Relaxed crystal structures

MgB2O(OH)6 (P42/n), relaxed in r2SCAN+rVV10:
{"group": "P4_2/n", "origin": 2, "cell": {"a": 7.539, "c": 8.114}, "sites": [["Mg", "4c", 0, 0, 0], ["H", "8g", 0.059, 0.1253, 0.2953], ["H", "8g", 0.1162, 0.1513, 0.5618], ["H", "8g", 0.1162, 0.7123, 0.1005], ["B", "8g", 0.1294, 0.6364, 0.8573], ["O", "4e", 0.75, 0.25, 0.2328], ["O", "8g", 0.0154, 0.4083, 0.2585], ["O", "8g", 0.0173, 0.2316, 0.5836], ["O", "8g", 0.0447, 0.7306, 1]]}

Mg3(BO3)(OH)3 (P63/m), relaxed in r2SCAN+rVV10:
{"group": "P6_3/m", "cell": {"a": 8.991, "c": 3.138}, "sites": [["Mg", "6h", 0.3764, 0.0332, 0.25], ["H", "6h", 0.1707, 0.167, 0.25], ["B", "2c", "1/3", "2/3", 0.25], ["O", "6h", 0.1568, 0.6014, 0.25], ["O", "6h", 0.2918, 0.2059, 0.25]]}

Mg2(OH)4·7H2O (P2), relaxed in r2SCAN+rVV10:
{"group": "P2", "cell": {"a": 5.45, "b": 6.291, "c": 16.727, "beta": 97.22}, "sites": [["Mg", "1a", 0, 0, 0], ["Mg", "1a", 0, 0.49, 0], ["Mg", "1c", 0.5, 0.2434, 0], ["Mg", "1c", 0.5, 0.7454, 0], ["O", "2e", 0.3605, -0.0079, 0.0635], ["O", "2e", 0.3652, 0.4966, 0.0659], ["O", "2e", 0.855, 0.2451, 0.0597], ["O", "2e", 0.8617, 0.745, 0.062], ["H", "2e", 0.413, 0.008, 0.12], ["H", "2e", 0.3368, 0.5514, 0.1178], ["H", "2e", 0.8573, 0.2389, 0.1172], ["H", "2e", 0.8255, 0.7283, 0.1163], ["O", "2e", 0.6412, 0.2742, 0.2055], ["H", "2e", 0.5446, 0.3475, 0.1609], ["H", "2e", 0.7329, 0.3846, 0.2393], ["O", "2e", 0.2189, 0.7322, 0.2056], ["H", "2e", 1.1481, -0.2031, 0.1551], ["H", "2e", 0.2869, -0.1499, 0.2409], ["O", "2e", 0.9216, 0.5408, 0.299], ["H", "2e", 1.0265, 0.6185, 0.2647], ["H", "2e", 0.85, 0.6444, 0.3343], ["O", "2e", 0.4177, 0.0355, 0.3029], ["H", "2e", 0.5009, 0.1309, 0.2674], ["H", "2e", 0.3331, 0.13, 0.3381], ["O", "2e", 0.7147, 0.7879, 0.4001], ["H", "2e", 0.8204, 0.8827, 0.4372], ["H", "2e", 0.6033, 0.8837, 0.3651], ["O", "2e", 0.2042, 0.29, 0.4005], ["H", "2e", 0.3136, 0.3846, 0.4365], ["H", "2e", 0.0956, 0.3842, 0.3641], ["O", "1b", 0, 0.0375, 0.5], ["H", "2e", 0.0773, 0.133, 0.4632], ["O", "1d", 0.5, 0.5374, 0.5], ["H", "2e", 0.58, 0.632, 0.4636]]}

H2O (P42nm), no spin, relaxed in r2SCAN+rVV10:
{"group": "P4_2nm", "cell": {"a": 3.393, "c": 3.169}, "sites": [["O", "2a", 0, 0, 0], ["H", "4c", 0.1622, 0.1622, 0.1878]]}

H2O (I41/amd), no spin, relaxed in r2SCAN+rVV10:
{"group": "I4_1/amd", "origin": 2, "cell": {"a": 4.655, "c": 6.741}, "sites": [["O", "8e", 0, 0.25, 0.1088], ["H", "16h", 0, 0.4175, 0.1967]]}

Mg5(OH)10·18H2O (P1), relaxed in r2SCAN+rVV10:
{"group": "P1", "cell": {"a": 3.138, "b": 13.971, "c": 12.204, "alpha": 92.86, "beta": 85.73, "gamma": 93.16}, "sites": [["Mg", "1a", 0, 0, 0], ["Mg", "1a", 0.6167, 0.2007, -0.0223], ["Mg", "1a", 0.1937, 0.3983, -0.0053], ["Mg", "1a", 0.8075, 0.598, -0.0302], ["Mg", "1a", 0.4026, 0.7989, -0.0102], ["O", "1a", 0.0527, 0.1411, 0.069], ["O", "1a", 0.6512, 0.3358, 0.0768], ["O", "1a", 0.2552, 0.5378, 0.0592], ["O", "1a", 0.8493, 0.7325, 0.0716], ["O", "1a", 0.4529, 0.9358, 0.0798], ["O", "1a", 0.9541, 0.8657, 0.911], ["O", "1a", 0.5408, 0.0612, 0.9042], ["O", "1a", 0.1697, 0.2668, 0.9001], ["O", "1a", 0.7268, 0.4561, 0.8985], ["O", "1a", 0.3572, 0.6656, 0.8925], ["H", "1a", 0.0479, 0.1696, 0.1422], ["H", "1a", 0.6782, 0.3129, 0.1491], ["H", "1a", 0.204, 0.5578, 0.1352], ["H", "1a", 0.8743, 0.6986, 0.1373], ["H", "1a", 0.4939, 0.9368, 0.1572], ["H", "1a", -0.0216, 0.8735, 0.8333], ["H", "1a", 0.6058, 0.0243, 0.8367], ["H", "1a", 0.2621, 0.2765, 0.8244], ["H", "1a", 0.8006, 0.4187, 0.8324], ["H", "1a", 0.4422, 0.6562, 0.8152], ["O", "1a", 0.3354, 0.1126, 0.2938], ["H", "1a", 0.5172, 0.116, 0.3563], ["H", "1a", 0.5223, 0.1018, 0.228], ["O", "1a", 0.3353, 0.4475, 0.2851], ["H", "1a", 0.5293, 0.4509, 0.3447], ["H", "1a", 0.5098, 0.4418, 0.2159], ["O", "1a", 0.3269, 0.7832, 0.2833], ["H", "1a", 0.5179, 0.7879, 0.3434], ["H", "1a", 0.509, 0.7841, 0.2149], ["O", "1a", 0.8615, 0.28, 0.2937], ["H", "1a", 0.0529, 0.3383, 0.2922], ["H", "1a", 0.0519, 0.2279, 0.2995], ["O", "1a", 0.867, 0.6159, 0.285], ["H", "1a", 0.0636, 0.673, 0.2906], ["H", "1a", 0.0449, 0.5617, 0.2925], ["O", "1a", 0.8266, 0.9487, 0.3001], ["H", "1a", 0.0254, 0.0054, 0.2982], ["H", "1a", 0.0119, 0.8946, 0.2916], ["O", "1a", 0.7878, 0.1238, 0.4918], ["H", "1a", -0.0156, 0.1813, 0.4917], ["H", "1a", -0.0256, 0.07, 0.492], ["O", "1a", 0.7947, 0.4573, 0.4847], ["H", "1a", -0.0074, 0.5147, 0.4832], ["H", "1a", -0.0201, 0.4034, 0.4855], ["O", "1a", 0.791, 0.7913, 0.4835], ["H", "1a", -0.013, 0.8492, 0.4851], ["H", "1a", -0.023, 0.7373, 0.4818], ["O", "1a", 0.2964, 0.289, 0.4887], ["H", "1a", 0.4651, 0.2918, 0.5536], ["H", "1a", 0.5073, 0.287, 0.4253], ["O", "1a", 0.3053, 0.6222, 0.4789], ["H", "1a", 0.4758, 0.6246, 0.5434], ["H", "1a", 0.5145, 0.6205, 0.415], ["O", "1a", 0.293, 0.9553, 0.4911], ["H", "1a", 0.4684, 0.9592, 0.5545], ["H", "1a", 0.498, 0.9533, 0.4259], ["O", "1a", 0.1977, 0.1303, 0.6981], ["H", "1a", 0.3171, 0.1254, 0.7693], ["H", "1a", 0.4343, 0.1293, 0.6415], ["O", "1a", 0.225, 0.467, 0.6859], ["H", "1a", 0.3757, 0.4798, 0.7525], ["H", "1a", 0.4437, 0.4652, 0.6242], ["O", "1a", 0.2398, 0.7948, 0.6771], ["H", "1a", 0.4011, 0.7896, 0.7409], ["H", "1a", 0.4508, 0.7944, 0.613], ["O", "1a", 0.7254, 0.2987, 0.6815], ["H", "1a", -0.0684, 0.354, 0.6786], ["H", "1a", -0.1013, 0.2437, 0.6882], ["O", "1a", 0.7474, 0.6304, 0.6712], ["H", "1a", -0.0542, 0.6873, 0.6721], ["H", "1a", -0.0699, 0.5767, 0.6774], ["O", "1a", 0.7453, 0.9632, 0.6847], ["H", "1a", -0.0652, 0.0219, 0.6838], ["H", "1a", -0.0594, 0.9111, 0.6764]]}

Mg5(OH)10·18H2O (P1), relaxed in r2SCAN:
{"group": "P1", "cell": {"a": 3.156, "b": 14.082, "c": 12.435, "alpha": 93, "beta": 85.8, "gamma": 93.28}, "sites": [["Mg", "1a", 0, 0, 0], ["Mg", "1a", 0.6169, 0.2007, -0.0205], ["Mg", "1a", 0.1962, 0.3984, -0.0043], ["Mg", "1a", 0.8084, 0.598, -0.0277], ["Mg", "1a", 0.4031, 0.7988, -0.0099], ["O", "1a", 0.0549, 0.1412, 0.0684], ["O", "1a", 0.6527, 0.3358, 0.0761], ["O", "1a", 0.2559, 0.538, 0.0599], ["O", "1a", 0.85, 0.7328, 0.0698], ["O", "1a", 0.4521, 0.9359, 0.0785], ["O", "1a", 0.9546, 0.8653, 0.9128], ["O", "1a", 0.5439, 0.0611, 0.9076], ["O", "1a", 0.1706, 0.2661, 0.903], ["O", "1a", 0.7349, 0.4561, 0.9028], ["O", "1a", 0.3588, 0.6648, 0.8958], ["H", "1a", 0.0449, 0.1676, 0.141], ["H", "1a", 0.6724, 0.3148, 0.1479], ["H", "1a", 0.2106, 0.5581, 0.1345], ["H", "1a", 0.8676, 0.7031, 0.1369], ["H", "1a", 0.483, 0.938, 0.1549], ["H", "1a", -0.0245, 0.8729, 0.8366], ["H", "1a", 0.5996, 0.0274, 0.839], ["H", "1a", 0.2527, 0.2771, 0.8285], ["H", "1a", 0.7918, 0.422, 0.8351], ["H", "1a", 0.4352, 0.6576, 0.8195], ["O", "1a", 0.3168, 0.1144, 0.297], ["H", "1a", 0.4945, 0.1184, 0.3588], ["H", "1a", 0.5069, 0.1035, 0.2334], ["O", "1a", 0.3171, 0.449, 0.2857], ["H", "1a", 0.5086, 0.4528, 0.3444], ["H", "1a", 0.4934, 0.4439, 0.2185], ["O", "1a", 0.3079, 0.7851, 0.2842], ["H", "1a", 0.4976, 0.79, 0.3432], ["H", "1a", 0.4891, 0.7875, 0.2177], ["O", "1a", 0.8427, 0.282, 0.2957], ["H", "1a", 0.0332, 0.3395, 0.2936], ["H", "1a", 0.0324, 0.2304, 0.3005], ["O", "1a", 0.847, 0.6174, 0.2871], ["H", "1a", 0.043, 0.6739, 0.2915], ["H", "1a", 0.0253, 0.5639, 0.2928], ["O", "1a", 0.8112, 0.9506, 0.3019], ["H", "1a", 0.0081, 0.0069, 0.3009], ["H", "1a", -0.0037, 0.8973, 0.2939], ["O", "1a", 0.7714, 0.1262, 0.4935], ["H", "1a", -0.0334, 0.1832, 0.4932], ["H", "1a", -0.0434, 0.073, 0.4937], ["O", "1a", 0.7777, 0.4596, 0.4851], ["H", "1a", -0.0258, 0.5165, 0.4835], ["H", "1a", -0.0385, 0.4063, 0.486], ["O", "1a", 0.7737, 0.7936, 0.4834], ["H", "1a", -0.0314, 0.8509, 0.4856], ["H", "1a", -0.0422, 0.7401, 0.4819], ["O", "1a", 0.2801, 0.2912, 0.4901], ["H", "1a", 0.4484, 0.294, 0.5535], ["H", "1a", 0.4885, 0.2891, 0.4279], ["O", "1a", 0.2882, 0.6243, 0.4796], ["H", "1a", 0.458, 0.6269, 0.5428], ["H", "1a", 0.4952, 0.6224, 0.417], ["O", "1a", 0.2772, 0.9573, 0.492], ["H", "1a", 0.4512, 0.9613, 0.5543], ["H", "1a", 0.4808, 0.9554, 0.4283], ["O", "1a", 0.1784, 0.1329, 0.6996], ["H", "1a", 0.2967, 0.1301, 0.7696], ["H", "1a", 0.4149, 0.1323, 0.6447], ["O", "1a", 0.2056, 0.4696, 0.6851], ["H", "1a", 0.3567, 0.4837, 0.7498], ["H", "1a", 0.4219, 0.4678, 0.6246], ["O", "1a", 0.2233, 0.7971, 0.6757], ["H", "1a", 0.3907, 0.7926, 0.7371], ["H", "1a", 0.4287, 0.7969, 0.6122], ["O", "1a", 0.7103, 0.3012, 0.6823], ["H", "1a", -0.0866, 0.3562, 0.6797], ["H", "1a", -0.1154, 0.2471, 0.6889], ["O", "1a", 0.7303, 0.6331, 0.6711], ["H", "1a", -0.0725, 0.6895, 0.6716], ["H", "1a", -0.0871, 0.5801, 0.6763], ["O", "1a", 0.729, 0.9655, 0.6847], ["H", "1a", -0.0837, 0.0237, 0.6849], ["H", "1a", -0.076, 0.9142, 0.6774]]}

Mg(OH)2·3H2O (Cc), relaxed in r2SCAN+rVV10:
{"group": "Cc", "cell": {"a": 13.386, "b": 5.225, "c": 5.705, "beta": 96.58}, "sites": [["Mg", "4a", 0, 0.2473, 0], ["O", "4a", 0.053, -0.0081, 0.2626], ["H", "4a", 0.0864, 0.1009, 0.3842], ["O", "4a", -0.0556, 0.475, 0.2649], ["H", "4a", -0.0596, 0.3381, 0.3772], ["O", "4a", 0.1426, 0.4391, 0.0542], ["H", "4a", 0.1436, 0.5165, 0.2094], ["H", "4a", 0.1923, 0.2984, 0.0736], ["O", "4a", -0.1482, 0.0706, -0.0384], ["H", "4a", -0.1486, -0.0253, 0.1075], ["H", "4a", -0.1955, 0.2106, -0.0181], ["O", "4a", 0.2589, 0.0135, 0.0999], ["H", "4a", 0.216, -0.0389, 0.2178], ["H", "4a", 0.3322, 0.0083, 0.1792]]}

Mg5(OH)10·18H2O (P1), relaxed in r2SCAN+rVV10:
{"group": "P1", "cell": {"a": 3.169, "b": 13.807, "c": 12.24, "alpha": 89.82, "beta": 84.75, "gamma": 93.05}, "sites": [["Mg", "1a", 0, 0, 0], ["Mg", "1a", 0.616, 0.2006, -0.0158], ["Mg", "1a", 0.2056, 0.4013, -0.0143], ["Mg", "1a", 0.8065, 0.6022, -0.0291], ["Mg", "1a", 0.3907, 0.7996, 0.0012], ["O", "1a", 0.0557, 0.1354, 0.0684], ["O", "1a", 0.6562, 0.3347, 0.0696], ["O", "1a", 0.2449, 0.5385, 0.0599], ["O", "1a", 0.8368, 0.7299, 0.0818], ["O", "1a", 0.4455, 0.9329, 0.0878], ["O", "1a", 0.9428, 0.8674, 0.9221], ["O", "1a", 0.5501, 0.061, 0.9031], ["O", "1a", 0.1891, 0.2673, 0.8982], ["O", "1a", 0.7571, 0.4663, 0.8985], ["O", "1a", 0.3673, 0.6743, 0.8947], ["H", "1a", -0.0118, 0.1446, 0.1457], ["H", "1a", 0.6964, 0.3133, 0.1429], ["H", "1a", 0.1753, 0.5574, 0.1346], ["H", "1a", 0.863, 0.6894, 0.1449], ["H", "1a", 0.3182, 0.9403, 0.1614], ["H", "1a", -0.058, 0.8725, 0.8439], ["H", "1a", 0.6375, 0.0209, 0.8413], ["H", "1a", 0.1182, 0.273, 0.824], ["H", "1a", 0.7269, 0.4615, 0.8214], ["H", "1a", 0.3682, 0.712, 0.8282], ["O", "1a", 0.4643, 0.1224, 0.3036], ["H", "1a", 0.3125, 0.1823, 0.2965], ["H", "1a", 0.6107, 0.1294, 0.3701], ["O", "1a", 0.4874, 0.4542, 0.2766], ["H", "1a", 0.3212, 0.5123, 0.2806], ["H", "1a", 0.5981, 0.4506, 0.1999], ["O", "1a", 0.4795, 0.7924, 0.2883], ["H", "1a", 0.2904, 0.8461, 0.2938], ["H", "1a", 0.6092, 0.7932, 0.2122], ["O", "1a", 1.003, 0.2842, 0.2831], ["H", "1a", 0.1742, 0.3457, 0.2816], ["H", "1a", 0.8034, 0.2881, 0.3483], ["O", "1a", 1.0273, 0.6223, 0.2799], ["H", "1a", 0.1988, 0.6831, 0.2889], ["H", "1a", 0.8111, 0.6202, 0.3422], ["O", "1a", 0.9951, 0.9629, 0.3044], ["H", "1a", 0.1579, 0.0272, 0.3073], ["H", "1a", 0.7948, 0.9727, 0.2508], ["O", "1a", 0.9163, 0.1271, 0.5028], ["H", "1a", 0.0865, 0.0698, 0.5042], ["H", "1a", 0.7252, 0.1231, 0.5702], ["O", "1a", 0.9347, 0.4591, 0.4761], ["H", "1a", 0.1038, 0.4015, 0.4772], ["H", "1a", 0.7897, 0.4538, 0.4092], ["O", "1a", 0.9316, 0.7925, 0.4876], ["H", "1a", 0.1026, 0.7351, 0.4842], ["H", "1a", 0.7806, 0.79, 0.4216], ["O", "1a", 0.4148, 0.2938, 0.4831], ["H", "1a", 0.2284, 0.2342, 0.4914], ["H", "1a", 0.5727, 0.2943, 0.5479], ["O", "1a", 0.4296, 0.6269, 0.477], ["H", "1a", 0.2467, 0.5669, 0.4778], ["H", "1a", 0.578, 0.6235, 0.5434], ["O", "1a", 0.4137, 0.9607, 0.5038], ["H", "1a", 0.2356, 0.9008, 0.4968], ["H", "1a", 0.6173, 0.9619, 0.4389], ["O", "1a", 0.3286, 0.1215, 0.7014], ["H", "1a", 0.1423, 0.1749, 0.6958], ["H", "1a", 0.3861, 0.1179, 0.7793], ["O", "1a", 0.3507, 0.4539, 0.6745], ["H", "1a", 0.1908, 0.5132, 0.6769], ["H", "1a", 0.5478, 0.4598, 0.6084], ["O", "1a", 0.3395, 0.7818, 0.6849], ["H", "1a", 0.1862, 0.8418, 0.6863], ["H", "1a", 0.5492, 0.7873, 0.6213], ["O", "1a", 0.8695, 0.2932, 0.6834], ["H", "1a", 0.0392, 0.3564, 0.677], ["H", "1a", 0.6464, 0.3029, 0.7413], ["O", "1a", 0.874, 0.6164, 0.6776], ["H", "1a", 0.0418, 0.6789, 0.6795], ["H", "1a", 0.6934, 0.6145, 0.7463], ["O", "1a", 0.8799, 0.9497, 0.7005], ["H", "1a", 0.0576, 0.0107, 0.6944], ["H", "1a", 0.708, 0.9516, 0.6384]]}

Mg5(OH)10·18H2O (P1), relaxed in r2SCAN+rVV10:
{"group": "P1", "cell": {"a": 3.111, "b": 13.612, "c": 14.514, "alpha": 91.26, "beta": 79.3, "gamma": 96.04}, "sites": [["Mg", "1a", 0, 0, 0], ["Mg", "1a", 0.6266, 0.1999, -0.0233], ["Mg", "1a", 0.2534, 0.4024, -0.0376], ["Mg", "1a", 0.8472, 0.604, -0.0259], ["Mg", "1a", 0.3933, 0.8013, 0.0154], ["O", "1a", 0.0292, 0.1412, 0.0553], ["O", "1a", 0.6691, 0.3439, 0.0497], ["O", "1a", 0.2558, 0.5327, 0.0401], ["O", "1a", 0.8106, 0.7247, 0.0755], ["O", "1a", 0.4042, 0.9379, 0.0798], ["O", "1a", 0.9846, 0.8618, 0.9406], ["O", "1a", 0.5931, 0.0585, 0.9197], ["O", "1a", 0.2236, 0.2646, 0.9043], ["O", "1a", 0.847, 0.4723, 0.8935], ["O", "1a", 0.4435, 0.6753, 0.9085], ["H", "1a", -0.0197, 0.1496, 0.122], ["H", "1a", 0.5847, 0.3954, 0.0944], ["H", "1a", 0.2032, 0.5288, 0.1072], ["H", "1a", 0.7678, 0.6887, 0.1332], ["H", "1a", 0.3214, 0.9571, 0.1441], ["H", "1a", 1.03, 0.851, 0.8739], ["H", "1a", 0.6535, 0.0376, 0.8556], ["H", "1a", 0.3319, 0.2712, 0.8374], ["H", "1a", 0.9081, 0.4701, 0.8263], ["H", "1a", 0.5515, 0.7282, 0.8648], ["O", "1a", 0.5288, 0.1755, 0.3573], ["H", "1a", 0.651, 0.2117, 0.2983], ["H", "1a", 0.7695, 0.142, 0.3708], ["O", "1a", 0.8539, 0.2846, 0.208], ["H", "1a", 0.1514, 0.3113, 0.2106], ["H", "1a", -0.1798, 0.2951, 0.1412], ["O", "1a", 0.4567, 0.4643, 0.2279], ["H", "1a", 0.597, 0.5313, 0.233], ["H", "1a", 0.6741, 0.4229, 0.2408], ["O", "1a", 0.8695, 0.6375, 0.2769], ["H", "1a", 0.0371, 0.7031, 0.2673], ["H", "1a", 0.0366, 0.6013, 0.3118], ["O", "1a", 0.344, 0.818, 0.2609], ["H", "1a", 0.5798, 0.8205, 0.2066], ["H", "1a", 0.4704, 0.8089, 0.3177], ["O", "1a", 1.0471, 1.0007, 0.2983], ["H", "1a", 0.3158, 0.0446, 0.2953], ["H", "1a", 0.148, 0.935, 0.2849], ["O", "1a", 0.6367, 0.1318, 0.569], ["H", "1a", 0.5403, 0.1963, 0.5624], ["H", "1a", 0.473, 0.0868, 0.5313], ["O", "1a", 0.4513, 0.3159, 0.4914], ["H", "1a", 0.1443, 0.3194, 0.5184], ["H", "1a", 0.4552, 0.2664, 0.4404], ["O", "1a", 0.7614, 0.5068, 0.4347], ["H", "1a", 0.5007, 0.5225, 0.413], ["H", "1a", 0.6817, 0.4379, 0.455], ["O", "1a", -0.0969, 0.661, 0.5559], ["H", "1a", 0.2719, 0.7526, 0.4581], ["H", "1a", -0.1476, 0.5991, 0.5215], ["O", "1a", 0.5297, 0.7976, 0.4334], ["H", "1a", 0.4366, 0.8629, 0.4541], ["H", "1a", 0.6679, 0.6983, 0.5452], ["O", "1a", 0.2357, 0.9762, 0.4793], ["H", "1a", 0.0892, -0.0122, 0.4272], ["H", "1a", 0.0032, 0.9635, 0.5349], ["O", "1a", 0.0726, 0.1019, 0.734], ["H", "1a", 0.2052, 0.1145, 0.7889], ["H", "1a", 0.3119, 0.1142, 0.6788], ["O", "1a", 0.661, 0.2807, 0.7129], ["H", "1a", 0.8617, 0.3408, 0.6997], ["H", "1a", 0.85, 0.2292, 0.718], ["O", "1a", 0.1471, 0.4496, 0.6403], ["H", "1a", 0.1996, 0.5111, 0.6751], ["H", "1a", 0.4376, 0.4278, 0.6227], ["O", "1a", 0.366, 0.6166, 0.7303], ["H", "1a", 0.6402, 0.6319, 0.6856], ["H", "1a", 0.4289, 0.6179, 0.7946], ["O", "1a", 0.0719, 0.8003, 0.7444], ["H", "1a", 0.3367, 0.8457, 0.7255], ["H", "1a", 0.1741, 0.7343, 0.7354], ["O", "1a", 0.7246, 0.9349, 0.6501], ["H", "1a", 0.8239, -0.0063, 0.684], ["H", "1a", 0.9109, 0.8857, 0.6632]]}
